Relaxed structures: amorphous SiO2/HfO2 with an oxide layer of 75% Mg and 25% Al

Each slab has the added oxide between SiO2 below and HfO2 above. Learned potentials melted, quenched and relaxed it. DFT then relaxed only its middle, for up to 12 steps.

A slab (Al2Hf24Mg6O105Si24), relaxed in r2SCAN:
161
Lattice="10.5 0 0 0 10.5 0 0 0 28" pbc="T T F"
O 6.786 10.088 5.111
O 1.712 0.873 5.239
O 9.535 0.22 5.316
O 4.285 0.281 5.304
O 4.627 8.132 5.37
O 4.343 5.45 5.617
O 7.779 2.079 5.67
O 3.583 2.873 5.663
O 2.183 6.984 5.685
Si 5.308 9.598 5.721
Si 8.001 0.454 5.849
Si 3.167 1.306 5.871
O 9.868 6.897 5.995
Si 0.483 0.132 6.051
Si 3.774 6.914 6.082
O 8.024 4.979 6.262
O 0.832 9.074 6.324
Si 4.42 4.039 6.445
Si 0.841 7.464 6.473
Si 7.532 3.424 6.594
O 5.934 3.531 6.652
Si 8.569 6.41 6.884
O 7.524 7.674 7.126
O 5.565 9.463 7.318
O 7.997 10.326 7.378
O 0.487 0.898 7.497
O 3.092 1.121 7.477
O 3.866 6.94 7.726
O 8.294 2.97 7.945
Si 7.041 9.083 7.88
O 3.903 4.361 7.96
O 1.005 6.893 7.997
Si 1.804 0.98 8.442
O 9.058 6.115 8.395
Si 3.947 5.738 8.833
O 1.979 9.931 8.954
Si 10.299 6.908 9.128
O 6.936 8.977 9.447
Si 7.704 2.853 9.469
O 10.284 8.502 9.571
O 2.04 1.917 9.74
O 5.309 5.919 9.687
O 6.454 1.738 9.941
O 2.748 5.697 9.878
O 7.075 4.228 9.956
Si 1.174 9.174 10.137
Mg 4.479 2.071 10.273
O 10.392 6.151 10.528
O 8.692 2.15 10.572
O 2.136 7.993 10.693
Si 5.792 4.831 10.826
Si 6.72 8.981 11.048
O 4.593 3.771 11.101
O 0.886 10.452 11.142
Si 1.891 1.234 11.305
Si 2.756 6.575 11.26
O 3.533 0.722 11.415
Si 7.439 1.403 11.366
O 5.134 9.214 11.414
O 7.491 7.732 11.616
O 7.506 10.319 11.597
Si 0.199 6.263 12.121
O 4.038 6.627 12.14
O 6.443 5.325 12.226
O 1.684 5.581 12.153
O 1.664 2.386 12.315
Si 4.043 9.942 12.42
Al 7.768 6.403 12.639
O 6.888 2.013 12.714
Mg 2.726 3.92 12.694
O 0.504 7.727 12.73
O 9.402 5.606 12.807
O 2.567 9.43 12.866
Mg 4.95 5.877 13.752
Si 1.429 8.613 13.788
O 4.817 10.289 13.776
Mg 6.74 0.339 14.032
O 3.619 4.436 14.233
O 7.786 6.697 14.331
Mg 6.987 3.118 14.411
O 8.973 0.933 14.554
O 7.676 9.176 14.565
O 0.326 9.437 14.576
O 8.975 3.517 14.828
O 2.45 7.918 14.809
O 5.232 7.492 14.946
O 6.079 4.654 15.059
Al 9.232 9.777 15.095
Hf 9.185 5.501 15.166
Si 9.587 2.126 15.449
O 6.485 1.596 15.534
O 0.393 6.114 15.465
O 0.669 2.014 15.627
Hf 4.05 9.133 15.622
Hf 6.895 7.805 15.894
Hf 4.394 4.197 16.055
Mg 1.832 6.958 16.482
O 5.908 9.537 16.546
O 2.771 10.398 16.562
O 8.281 6.302 16.788
O 8.836 2.014 16.922
O 3.568 2.571 16.935
O 3.263 5.594 16.884
O 8.776 9.579 16.853
Hf 7.116 0.657 17.14
O 3.549 8.097 17.167
Hf 1.79 1.638 17.254
O 5.437 4.303 17.943
O 5.995 6.902 18.036
O 0.848 8.272 17.957
O 0.716 3.031 18.212
O 0.742 0.263 18.386
Hf 2.518 9.356 18.434
O 6.102 1.516 18.479
Hf 7.653 6.046 18.649
Hf 4.183 6.051 18.619
Hf 9.774 9.352 18.661
Hf 9.499 2.518 18.83
Hf 4.497 2.605 18.818
O 8.624 0.629 19.146
O 3.186 0.885 19.084
O 8.41 4.19 19.157
O 8.517 7.735 19.21
O 3.346 4.278 19.334
O 3.114 7.628 19.378
O 4.534 2.478 20.896
O 9.784 2.474 20.892
O 4.534 5.977 20.895
O 9.783 5.973 20.893
O 4.534 9.475 20.895
O 9.783 9.473 20.893
O 2.005 2.474 21.091
O 7.256 2.474 21.09
O 2.006 5.976 21.09
O 7.255 5.974 21.088
O 2.006 9.476 21.09
O 7.254 9.474 21.088
Hf 3.118 0.725 21.379
Hf 8.368 0.724 21.375
Hf 3.118 4.227 21.379
Hf 8.369 4.224 21.375
Hf 3.119 7.726 21.378
Hf 8.368 7.725 21.375
Hf 0.531 2.474 22.479
Hf 5.783 2.474 22.48
Hf 0.531 5.973 22.478
Hf 5.782 5.973 22.479
Hf 0.532 9.473 22.479
Hf 5.782 9.473 22.48
O 1.676 0.723 22.903
O 4.484 0.727 22.853
O 6.927 0.724 22.901
O 9.734 0.727 22.85
O 1.675 4.224 22.901
O 4.484 4.231 22.855
O 6.927 4.223 22.901
O 9.734 4.226 22.851
O 1.676 7.724 22.903
O 4.485 7.727 22.854
O 6.928 7.723 22.899
O 9.734 7.725 22.85

A slab (Al2Hf24Mg6O105Si24), relaxed in r2SCAN:
161
Lattice="10.5 0 0 0 10.5 0 0 0 28" pbc="T T F"
O 10.209 9.089 5.301
O 7.659 10.104 5.292
O 9.969 1.146 5.389
O 5.818 1.536 5.406
O 5.078 9.391 5.367
O 4.571 6.675 5.483
O 2.568 8.235 5.502
O 1.618 2.688 5.652
Si 9.177 10.267 5.822
Si 6.171 0 5.868
O 4.926 4.071 5.853
O 2.42 5.132 5.893
O 7.561 3.459 6.041
Si 4.148 8.184 5.956
Si 1.2 8.951 6.016
O 1.77 10.483 6.028
Si 0.911 1.338 6.158
Si 6.017 2.934 6.246
Si 4.015 5.354 6.271
Si 1.333 4.062 6.487
O 10.188 4.301 6.493
Si 8.727 3.839 7.13
O 0.701 8.116 7.32
O 6.209 0.022 7.498
O 9.097 10.41 7.462
O 4.386 8.223 7.579
O 0.667 1.459 7.758
O 5.759 2.565 7.816
O 4.184 5.686 7.88
O 1.819 3.884 8.008
O 8.077 5.046 7.992
O 8.884 2.545 8.104
Si 9.695 1.157 8.348
Si 5.887 1.155 8.607
Si 4.749 7.035 8.639
O 0.554 6.176 8.85
O 6.361 6.863 8.849
Si 0.97 7.788 8.855
O 4.386 0.796 9.174
Mg 2.566 1.549 9.326
Si 1.346 4.859 9.343
Si 7.339 5.668 9.275
O 2.465 7.818 9.368
O 6.922 1.279 9.821
O 9.989 0.706 9.853
O 0.086 8.673 9.89
O 6.453 4.568 10.077
O 4.516 7.113 10.247
O 0.438 3.899 10.287
O 2.568 5.369 10.27
O 8.469 6.231 10.292
O 2.025 10.417 10.29
Si 0.474 10.1 10.604
Si 2.971 6.913 10.678
Mg 3.963 10.345 10.97
O 2.358 2.366 11.134
Si 6.566 1.518 11.409
Si 0.983 3.146 11.642
O 4.963 1.519 11.663
Si 6.347 4.33 11.686
Si 8.178 6.605 11.833
O 7.608 8.123 11.842
O 7.141 2.924 11.962
O 2.573 7.516 12.045
O 7.324 0.242 12.067
O 10.236 2.258 12.213
O 4.839 4.207 12.205
O 0.142 10.187 12.196
O 5.094 9.327 12.312
O 7.081 5.57 12.433
Si 6.713 9.296 12.472
O 9.52 6.436 12.699
O 1.709 3.978 12.813
Hf 3.626 2.822 12.856
Si 10.484 0.979 13.234
O 1.379 1.502 13.899
Mg 2.513 7.695 13.916
O 4.103 1.131 14.072
O 6.83 9.211 14.092
Si 10.045 6.292 14.225
O 1.134 6.407 14.335
O 9.514 0.544 14.44
O 2.693 9.565 14.491
Hf 4.812 9.656 14.522
O 3.52 3.801 14.684
Mg 1.494 4.467 14.694
Mg 8.608 9.39 14.787
Al 2.546 0.749 14.872
O 9.742 4.828 14.95
O 9.366 7.551 15.037
O 4.332 7.723 15.015
O 5.51 10.207 16.348
O 2.807 1.457 16.468
O 7.761 2.406 16.561
O 1.539 3.684 16.554
Hf 3.642 3.914 16.627
O 2.634 5.93 16.573
Hf 8.944 4.071 16.736
O 7.781 5.874 16.672
O 8.336 9.329 16.753
Hf 3.994 7.382 16.933
Mg 9.186 0.881 17.012
Hf 9.182 7.401 17.08
O 3.291 9.329 17.154
O 4.98 5.384 17.284
O 4.879 2.51 17.401
Al 4.145 0.587 17.455
O 0.491 0.3 17.568
O 10.007 2.681 17.749
O 10.061 5.52 17.744
O 0.515 7.833 17.666
Hf 1.4 2.194 17.995
O 5.616 7.772 18.05
Hf 6.724 9.494 18.108
Hf 6.657 2.198 18.241
Hf 1.477 5.775 18.192
Hf 6.603 5.936 18.263
Hf 1.663 9.374 18.271
O 7.596 4.082 18.619
O 5.471 0.456 18.678
O 7.998 0.618 18.674
O 2.601 4.04 18.704
O 2.747 7.405 18.747
O 8 7.58 18.732
O 2.773 0.672 18.793
O 1.499 2.317 20.361
O 6.75 2.319 20.366
O 1.504 5.82 20.364
O 6.753 5.817 20.365
O 1.502 9.321 20.364
O 6.753 9.32 20.366
O 4.028 2.319 20.563
O 9.278 2.317 20.561
O 4.031 5.817 20.562
O 9.281 5.818 20.559
O 4.03 9.319 20.562
O 9.279 9.318 20.568
Hf 2.917 0.567 20.847
Hf 2.917 4.068 20.848
Hf 8.166 4.068 20.848
Hf 2.919 7.568 20.848
Hf 8.168 7.567 20.85
Hf 8.167 0.568 20.851
Hf 0.254 2.317 21.949
Hf 0.253 5.817 21.949
Hf 5.502 2.318 21.953
Hf 5.505 5.816 21.951
Hf 0.257 9.317 21.952
Hf 5.504 9.318 21.951
O 1.552 0.569 22.321
O 6.801 0.57 22.323
O 1.549 4.067 22.319
O 6.8 4.067 22.322
O 1.551 7.569 22.32
O 6.801 7.566 22.322
O 4.359 0.568 22.374
O 9.611 0.57 22.377
O 4.358 4.068 22.377
O 9.609 4.068 22.372
O 4.361 7.569 22.373
O 9.61 7.565 22.376

A slab (Al2Hf24Mg6O105Si24), relaxed in r2SCAN:
161
Lattice="10.5 0 0 0 10.5 0 0 0 29" pbc="T T F"
O 7.376 3.233 5.377
O 6.539 0.26 5.785
Si 7.037 1.801 6.162
O 9.09 5.178 6.277
O 6.461 5.6 6.331
Si 7.638 4.477 6.418
O 8.537 1.467 6.689
O 10.352 9.984 6.746
O 4.227 7.091 6.79
O 6.605 8.215 6.849
O 5.668 2.308 6.902
O 0.634 2.072 6.97
O 10.481 7.232 7.005
Si 6.073 9.755 7.001
O 4.453 9.65 7.138
Si 5.798 6.813 7.16
Si 9.944 0.983 7.276
O 2.06 8.692 7.272
O 3.15 3.108 7.367
O 0.946 4.693 7.378
Si 10.15 5.696 7.402
Si 0.469 8.68 7.522
Si 3.575 8.362 7.608
Si 1.544 3.213 7.708
O 7.687 3.846 7.915
Si 4.573 2.698 8.027
O 6.627 10.364 8.417
O 5.784 6.479 8.767
O 9.738 0.863 8.877
O 5.279 3.87 8.942
O 9.519 5.755 8.895
O 4.537 1.378 8.983
O 0.088 8.867 9.104
O 3.736 7.984 9.197
O 1.504 2.949 9.295
Si 6.876 3.673 9.3
Si 5.978 0.838 9.549
O 6.972 2.097 9.687
Si 4.978 7.162 9.943
Si 10.322 10.274 9.932
Si 10.069 6.324 10.377
O 1.011 0.7 10.535
O 7.551 4.42 10.542
O 1.07 6.808 10.46
O 6.115 8.109 10.503
Si 0.738 2.321 10.59
O 9.662 2.702 10.895
O 8.915 7.396 10.884
O 5.955 0.157 10.989
O 4.16 6.302 11.086
O 9.42 9.916 11.219
Mg 2.491 7.751 11.263
Si 8.808 3.968 11.524
O 9.893 5.158 11.5
Si 6.013 9.199 11.691
O 1.524 2.881 11.847
Si 8.844 8.586 11.946
O 1.96 9.253 12.343
O 4.673 8.934 12.44
O 7.387 8.96 12.527
Si 4.195 5.646 12.643
O 3.304 4.33 12.858
O 3.611 1.608 12.996
Si 2.664 2.849 12.957
O 8.196 3.87 13.009
O 5.664 5.316 13.089
Mg 3.512 10.238 13.098
O 9.744 8.234 13.293
O 3.347 6.825 13.406
Al 0.779 9.116 13.532
Al 6.853 4.455 13.99
O 1.728 2.79 14.373
O 0.613 0.073 14.552
Mg 9.106 6.771 14.746
Si 3.086 7.583 14.832
O 1.521 8.073 14.803
O 3.944 9.009 15.001
Si 1.342 1.373 15.212
O 6.787 3.136 15.204
O 7.434 5.702 15.17
O 10.093 5.258 15.674
Mg 1.024 4.035 15.79
O 2.722 0.926 15.891
O 5.849 0.356 15.993
Mg 8.497 4.141 15.984
O 3.353 6.528 16.01
O 6.123 8.078 16.06
Si 5.192 9.376 16.079
O 0.298 2.114 16.228
Mg 0.485 8.91 16.273
O 9.419 7.742 16.405
Hf 6.409 2.139 16.862
Hf 6.556 6.386 17.105
O 8.418 2.691 17.329
O 5.703 4.429 17.308
O 1.349 4.907 17.583
O 1.366 7.569 17.594
O 4.386 9.482 17.556
O 1.088 10.192 17.625
O 8.294 5.36 17.721
Hf 10.119 6.355 17.652
O 8.564 10.474 17.657
Hf 3.099 0.776 17.861
O 4.518 2.169 17.899
Hf 10.056 1.211 18.003
Hf 2.938 6.343 17.996
O 4.876 6.713 18.256
O 1.754 2.104 18.494
O 6.976 7.786 18.634
O 6.667 2.542 19.081
Hf 5.097 3.821 19.131
O 9.915 7.866 19.134
Hf 8.248 3.837 19.172
Hf 8.296 9.208 19.161
Hf 1.181 3.778 19.306
Hf 5.021 8.557 19.278
Hf 1.245 8.911 19.261
O 9.93 2.637 19.41
O 3.118 4.761 19.511
O 2.991 7.727 19.496
O 10.113 5.137 19.614
O 6.469 10.027 19.729
O 2.984 10.299 19.664
O 10.137 10.378 19.735
O 6.599 5.026 19.773
O 1.321 3.843 21.347
O 4.816 3.844 21.346
O 8.318 3.848 21.341
O 1.316 9.094 21.344
O 4.824 9.095 21.342
O 8.315 9.096 21.344
O 1.317 1.119 21.544
O 4.821 1.119 21.538
O 8.319 1.124 21.529
O 1.321 6.369 21.54
O 4.819 6.371 21.536
O 8.318 6.372 21.537
Hf 3.068 0.006 21.827
Hf 6.571 0.004 21.826
Hf 10.066 0.006 21.828
Hf 3.069 5.254 21.832
Hf 6.567 5.256 21.827
Hf 10.068 5.257 21.827
Hf 1.318 2.592 22.931
Hf 4.82 2.589 22.929
Hf 8.318 2.59 22.923
Hf 1.319 7.84 22.927
Hf 4.82 7.84 22.927
Hf 8.318 7.841 22.928
O 3.068 3.882 23.305
O 6.567 3.881 23.297
O 10.067 3.884 23.299
O 3.069 9.133 23.296
O 6.568 9.133 23.302
O 10.063 9.133 23.299
O 3.07 1.441 23.355
O 6.573 1.439 23.352
O 10.064 1.442 23.354
O 3.07 6.692 23.355
O 6.567 6.69 23.354
O 10.068 6.692 23.353

A slab (Al2Hf24Mg6O105Si24), relaxed in r2SCAN:
161
Lattice="10.5 0 0 0 10.5 0 0 0 28" pbc="T T F"
O 6.931 1.698 5.078
O 6.355 4.455 5.307
O 7.755 9.486 5.302
O 8.863 3.273 5.427
O 6.727 7.056 5.577
Si 7.271 3.165 5.722
O 9.401 7.14 5.665
Si 6.895 0.259 5.879
O 0.881 2.665 5.915
O 5.298 10.439 5.882
O 4.234 6.1 5.992
Si 8.002 7.991 5.964
Si 5.842 5.8 6.123
O 1.516 6.285 6.13
O 3.029 1.208 6.5
O 3.01 3.944 6.522
Si 10.006 3.238 6.564
Si 2.876 5.554 6.716
Si 10.464 6.344 6.671
Si 2.219 2.569 6.834
O 10.113 4.796 7.01
Si 4.367 0.51 7.085
O 7.133 3.147 7.335
O 7.339 0.576 7.438
O 8.03 8.326 7.548
O 6.109 5.636 7.71
O 9.803 2.257 7.882
O 5.075 1.674 7.988
O 4.183 9.731 8.047
O 10.271 7.116 8.095
Si 6.678 1.872 8.205
O 2.779 5.827 8.315
O 1.797 2.549 8.414
Si 8.895 7.682 8.753
Si 0.366 2.296 9.112
Si 6.367 6.471 9.094
O 5.663 7.927 9.071
O 7.964 6.532 9.37
Si 4.371 8.865 9.413
O 7.045 1.847 9.784
Si 2.595 6.317 9.827
O 9.335 8.842 9.761
O 3.148 7.848 9.853
O 0.531 1.018 10.076
O 10.344 3.507 10.053
O 5.856 5.75 10.418
O 1.095 6.31 10.436
O 4.528 9.809 10.704
O 3.363 5.226 10.755
O 5.354 3.348 11.055
Si 6.773 2.591 11.22
Si 4.847 4.875 11.282
Si 9.211 8.89 11.388
O 8.072 3.521 11.523
Si 9.695 3.482 11.527
Si 0.574 0.826 11.703
Mg 6.166 10.148 11.732
Si 0.275 6.294 11.823
O 9.597 7.357 11.832
O 7.787 9.313 11.835
O 10.38 9.895 11.954
O 10.236 4.821 12.247
O 10.226 2.139 12.31
O 2.029 0.839 12.4
O 6.619 1.526 12.44
Mg 3.341 9.794 12.449
O 4.91 5.178 12.853
O 1.293 6.674 13.059
O 5.129 9.663 13.268
O 2.877 3.666 13.793
O 2.216 8.982 13.968
Si 4.353 4.3 14.121
Mg 2.198 1.842 14.166
Al 6.517 1.824 14.245
Si 1.111 7.862 14.239
O 5.38 3.127 14.451
Mg 1.848 5.163 14.462
O 10.114 8.36 14.453
Si 5.84 9.295 14.675
O 7.207 8.438 14.752
O 6.268 0.325 15.246
O 7.941 2.144 15.186
O 3.953 5.458 15.23
O 3.52 0.975 15.341
Mg 9.695 2.855 15.333
O 0.216 4.545 15.347
O 4.663 8.466 15.431
Al 8.752 8.717 15.441
O 0.721 1.601 15.467
O 1.44 6.87 15.512
Mg 3.089 9.584 15.638
O 8.803 10.067 16.551
Hf 10.498 5.948 16.681
Hf 4.215 6.821 16.753
O 9.076 7.562 16.897
Hf 7.479 1.155 17.067
Hf 4.093 1.687 17.057
O 5.929 2.652 17.127
O 8.728 4.987 17.059
O 2.725 8.332 17.122
O 2.42 3.016 17.233
O 9.382 2.307 17.346
Hf 0.893 1.557 17.427
O 5.708 5.364 17.477
O 5.93 7.826 17.48
O 5.424 0.256 17.734
Hf 7.402 6.385 17.828
O 2.684 0.466 17.876
O 3.133 5.733 18.051
O 0.462 5.051 18.362
O 0.373 10.343 18.363
Hf 9.312 9.128 18.456
Hf 5.959 3.796 18.762
Hf 9.253 3.781 18.75
Hf 2.187 9.169 18.787
O 7.735 10.342 18.76
Hf 2.312 4.205 18.866
Hf 5.939 9.249 18.88
O 7.559 2.522 19.122
O 0.53 7.974 19.148
O 0.623 2.731 19.214
O 4.108 3.015 19.181
O 7.697 7.846 19.226
O 7.598 5.002 19.259
O 4.08 8.524 19.341
O 2.342 0.948 20.838
O 5.844 0.949 20.838
O 9.34 0.942 20.835
O 2.336 6.197 20.836
O 5.842 6.199 20.833
O 9.345 6.192 20.834
O 2.342 3.473 21.027
O 5.842 3.474 21.024
O 9.342 3.468 21.03
O 2.342 8.723 21.027
O 5.841 8.725 21.025
O 9.343 8.719 21.027
Hf 0.592 2.354 21.319
Hf 4.092 2.357 21.319
Hf 7.591 2.355 21.32
Hf 0.591 7.603 21.32
Hf 4.09 7.609 21.316
Hf 7.591 7.606 21.315
Hf 2.341 4.941 22.418
Hf 5.842 4.942 22.415
Hf 9.342 4.94 22.418
Hf 2.342 10.19 22.42
Hf 5.843 10.191 22.418
Hf 9.342 10.188 22.418
O 0.59 0.98 22.79
O 4.092 0.982 22.79
O 7.592 0.982 22.794
O 0.593 3.789 22.845
O 4.092 3.792 22.844
O 7.589 3.792 22.845
O 0.589 6.23 22.795
O 4.09 6.233 22.786
O 7.591 6.233 22.786
O 0.592 9.039 22.846
O 4.093 9.04 22.846
O 7.591 9.04 22.841

A slab (Al2Hf24Mg6O105Si24), relaxed in r2SCAN:
161
Lattice="10.5 0 0 0 10.5 0 0 0 28" pbc="T T F"
O 0.493 5.216 5.049
O 2.573 7.153 5.237
O 10.473 7.84 5.492
O 10.097 2.412 5.652
Si 1.056 6.641 5.674
O 5.292 7.533 5.756
O 3.752 9.564 5.789
O 7.954 8.522 5.902
Si 0.107 3.94 6.041
O 7.368 5.939 6.117
Si 3.743 7.962 6.089
O 5.491 1.182 6.255
Si 6.806 7.455 6.372
Si 9.496 8.738 6.444
O 10.063 10.273 6.379
O 2.925 1.389 6.528
Si 4.159 0.345 6.681
O 1.523 3.655 6.745
O 8.011 1.134 6.789
Si 9.605 1.288 6.761
O 6.892 3.44 6.909
O 9.396 4.462 6.978
Si 7.82 4.749 7.142
Si 6.64 1.864 7.186
O 1.114 6.364 7.266
Si 2.595 2.684 7.418
O 3.906 3.559 7.737
O 3.295 7.754 7.653
O 6.683 7.696 7.984
O 9.544 8.254 8.005
O 5.128 5.672 8.205
O 4.412 10.347 8.217
O 10.08 1.79 8.255
Si 2.109 6.927 8.398
O 7.615 5.301 8.66
O 6.284 1.548 8.752
O 2.072 2.208 8.854
Si 4.027 4.717 8.858
Si 6.416 6.373 8.868
O 0.867 10.222 9.021
O 2.721 5.61 9.167
Si 0.027 8.827 9.216
Si 0.734 1.329 9.258
Si 5.152 0.596 9.488
O 1.227 7.758 9.458
O 4.825 4.066 10.109
O 6.407 6.854 10.383
O 4.347 1.578 10.521
O 9.538 9.034 10.454
O 5.569 9.919 10.554
O 0.086 1.654 10.675
Si 4.727 2.966 11.293
O 4.429 6.117 11.775
Si 5.972 6.634 11.898
Si 8.903 8.868 11.91
Si 6.011 9.61 12.084
O 7.616 9.963 12.075
Si 0.055 2.206 12.178
O 3.502 3.601 12.196
O 0.345 3.815 12.173
O 6.009 2.834 12.285
O 8.457 7.402 12.273
O 5.723 8.111 12.598
Si 3.544 5.157 12.703
O 6.863 5.685 12.847
O 2.05 5.786 12.794
O 1.281 1.472 12.919
Mg 7.243 1.441 13.032
O 9.16 1.951 12.991
O 9.931 9.377 13.036
O 5.482 0.079 13.309
Si 0.789 4.863 13.338
Al 8.377 6.377 13.81
Mg 6.388 4.109 13.908
O 9.998 5.614 13.879
O 4.444 5.145 14.11
Al 1.847 2.234 14.317
O 1.659 3.988 14.467
Si 9.562 9.048 14.586
O 3.543 1.994 14.757
Mg 9.37 1.599 14.925
O 8.542 7.817 14.917
O 7.109 2.27 14.973
Hf 4.33 0.187 15.054
O 7.444 5.314 15.235
Mg 4.3 7.006 15.175
O 0.527 8.928 15.229
O 3.507 8.88 15.2
O 8.703 10.309 15.167
Mg 3.542 4.092 15.463
O 0.736 1.741 15.577
O 2.899 6.076 16.073
O 5.651 0.142 16.605
Hf 1.863 8.998 16.601
Mg 7.528 9.573 16.567
O 3.04 0.379 16.799
O 5.323 3.788 16.832
Hf 6.682 2.054 16.929
O 5.52 6.959 16.854
Hf 6.817 5.347 17.068
O 2.751 3.541 17.164
O 0.27 3.81 17.197
O 0.786 7.263 17.302
Hf 1.659 5.401 17.389
Hf 1.458 1.911 17.453
O 0.661 10.487 17.457
O 8.148 0.86 17.555
O 7.783 3.508 17.707
O 8.567 8.8 18.016
O 8.469 5.814 18.159
O 3.184 8.693 18.226
Hf 4.251 0.107 18.531
Hf 4.186 3.633 18.63
Hf 9.481 3.935 18.641
Hf 4.498 7.196 18.619
Hf 9.77 7.314 18.616
Hf 9.604 10.495 18.653
O 5.551 1.879 18.838
O 3.131 5.531 18.766
O 3.012 1.791 18.928
O 0.008 1.984 19.022
O 5.654 5.356 19.067
O 5.522 8.967 19.13
O 0.32 5.458 19.161
O 0.293 8.92 19.283
O 4.382 0.178 20.76
O 9.633 0.175 20.756
O 4.383 3.681 20.762
O 9.634 3.676 20.752
O 4.382 7.178 20.763
O 9.631 7.175 20.753
O 6.912 0.174 20.946
O 6.913 3.674 20.948
O 1.662 0.174 20.96
O 1.664 3.673 20.956
O 1.663 7.176 20.958
O 6.909 7.172 20.954
Hf 0.55 1.924 21.241
Hf 5.797 1.923 21.238
Hf 0.55 5.424 21.238
Hf 5.795 5.422 21.245
Hf 0.549 8.923 21.241
Hf 5.797 8.924 21.24
Hf 3.136 0.174 22.348
Hf 8.383 0.172 22.338
Hf 3.135 3.674 22.349
Hf 8.385 3.671 22.337
Hf 3.135 7.174 22.35
Hf 8.386 7.17 22.339
O 4.433 1.927 22.714
O 9.681 1.927 22.712
O 4.432 5.425 22.724
O 9.681 5.421 22.709
O 4.434 8.927 22.718
O 9.682 8.92 22.712
O 1.99 1.924 22.773
O 7.239 1.922 22.761
O 1.989 5.425 22.769
O 7.24 5.42 22.767
O 1.991 8.925 22.773
O 7.241 8.925 22.762

A slab (Al2Hf24Mg6O105Si24), relaxed in r2SCAN:
161
Lattice="10.5 0 0 0 10.5 0 0 0 28" pbc="T T F"
O 1.396 0.926 5.325
O 4.021 1.155 5.367
O 2.792 8.955 5.372
O 6.609 2.054 5.52
O 0.823 3.657 5.63
Si 2.76 0.124 5.785
O 9.337 1.757 5.772
O 4.261 6.503 5.822
O 4.731 3.863 5.895
Si 0.438 2.083 6.015
Si 5.057 2.26 6.053
O 1.676 6.366 6.22
Si 2.963 7.455 6.203
O 9.622 5.495 6.432
Si 7.914 2.068 6.526
Si 0.707 5.04 6.569
Si 5.08 5.308 6.62
O 6.716 5.609 6.633
O 8.079 3.522 7.23
Si 8.201 5.135 7.202
O 2.84 0.066 7.404
O 0.707 1.94 7.597
O 7.493 1.018 7.716
O 5.08 1.998 7.666
O 3.342 8.028 7.68
O 5.368 9.921 7.979
O 1.086 4.467 8.081
O 4.499 5.243 8.149
Si 3.788 9.513 8.173
Si 6.01 0.874 8.395
O 8.447 5.785 8.659
Si 0.792 3.009 8.8
O 9.793 2.903 9.426
O 8.706 8.308 9.431
O 6.285 6.923 9.531
Si 5.018 5.84 9.608
Si 7.912 6.892 9.696
O 3.405 9.461 9.742
O 9.002 0.301 9.941
O 5.953 0.887 9.989
O 1.814 2.793 10.032
O 0.729 9.338 10.01
Si 9.613 9.357 10.281
O 5.659 4.571 10.408
Si 9.219 1.833 10.488
O 3.796 6.45 10.469
Si 2.17 9.609 10.742
O 7.801 2.336 11.035
O 8.445 6.535 11.202
O 2.318 0.6 11.335
Si 6.477 1.427 11.425
Si 1.491 1.952 11.393
O 10.435 1.552 11.524
Si 5.559 4.088 11.948
O 9.522 8.912 11.901
O 5.338 2.485 11.973
O 2.262 8.649 12.068
O 9.55 4.012 12.248
Al 3.435 6.333 12.158
Si 8.997 7.408 12.445
O 6.886 0.448 12.586
O 1.851 2.849 12.706
O 4.411 4.917 12.7
O 6.911 4.38 12.784
Mg 0.611 4.78 12.919
Si 8.377 3.936 13.281
O 2.131 5.854 13.255
O 10.206 6.881 13.342
O 7.62 7.71 13.316
O 4.099 7.486 13.405
Si 3.149 8.812 13.505
O 3.776 10.227 13.683
Mg 0.206 9.546 13.752
O 0.709 0.846 14.091
Si 1.355 2.264 14.204
Mg 6.961 1.162 14.36
O 8.326 2.67 14.367
O 8.602 5.102 14.475
Mg 3.912 5.681 14.536
Si 7.542 8.656 14.619
O 0.493 3.566 14.734
O 1.936 8.587 14.661
Mg 1.113 6.679 14.868
O 9.032 9.29 14.913
O 6.31 9.636 14.916
Mg 4.043 1.051 14.971
Al 7.194 5.842 15.211
O 2.601 2.375 15.273
O 5.592 5.225 15.397
O 5.61 2.101 15.472
O 7.315 7.517 15.831
O 2.592 5.68 16.027
Hf 9.255 3.632 16.077
O 4.005 7.756 16.532
O 0.15 5.114 16.628
O 0.458 7.721 16.593
Hf 1.939 3.82 16.748
O 7.665 4.938 16.727
O 3.955 10.341 16.66
Hf 5.887 3.584 16.779
O 0.621 10.227 16.796
Hf 2.263 8.817 16.906
Hf 5.635 8.954 16.879
Hf 9.421 9.116 17.005
O 7.917 2.432 17.127
O 7.528 9.927 17.056
O 0.125 2.588 17.182
O 3.989 4.07 17.175
Hf 3.86 6.082 17.903
O 2.402 2.192 18.14
O 5.862 7.393 18.127
Hf 0.369 6.295 18.225
Hf 3.985 1.025 18.338
Hf 7.354 0.956 18.301
Hf 0.699 1.053 18.283
O 5.638 2.133 18.308
O 2.256 7.412 18.348
O 9.065 7.589 18.272
Hf 7.488 6.178 18.364
O 2.043 4.929 18.622
O 9.322 0.032 18.674
O 5.836 4.917 18.688
O 2.297 10.147 18.72
O 5.64 10.114 18.697
O 9.238 5.046 18.833
O 0.477 0.863 20.381
O 3.987 0.863 20.383
O 7.477 0.864 20.384
O 0.481 6.114 20.381
O 3.985 6.112 20.382
O 7.479 6.114 20.382
O 0.481 3.583 20.57
O 3.983 3.582 20.572
O 7.485 3.584 20.574
O 0.477 8.835 20.584
O 3.981 8.834 20.581
O 7.475 8.833 20.583
Hf 2.233 4.697 20.859
Hf 5.734 4.7 20.859
Hf 9.233 4.698 20.86
Hf 2.229 9.945 20.865
Hf 9.226 9.947 20.867
Hf 5.729 9.95 20.87
Hf 0.479 2.111 21.964
Hf 3.981 2.111 21.966
Hf 7.481 2.112 21.968
Hf 0.478 7.357 21.97
Hf 3.979 7.358 21.97
Hf 7.476 7.358 21.971
O 2.229 0.811 22.337
O 5.73 0.815 22.347
O 9.226 0.812 22.34
O 2.229 6.058 22.337
O 5.73 6.06 22.341
O 9.23 6.06 22.339
O 2.23 3.253 22.384
O 5.732 3.258 22.385
O 9.234 3.256 22.39
O 2.229 8.501 22.393
O 5.726 8.505 22.399
O 9.225 8.502 22.395
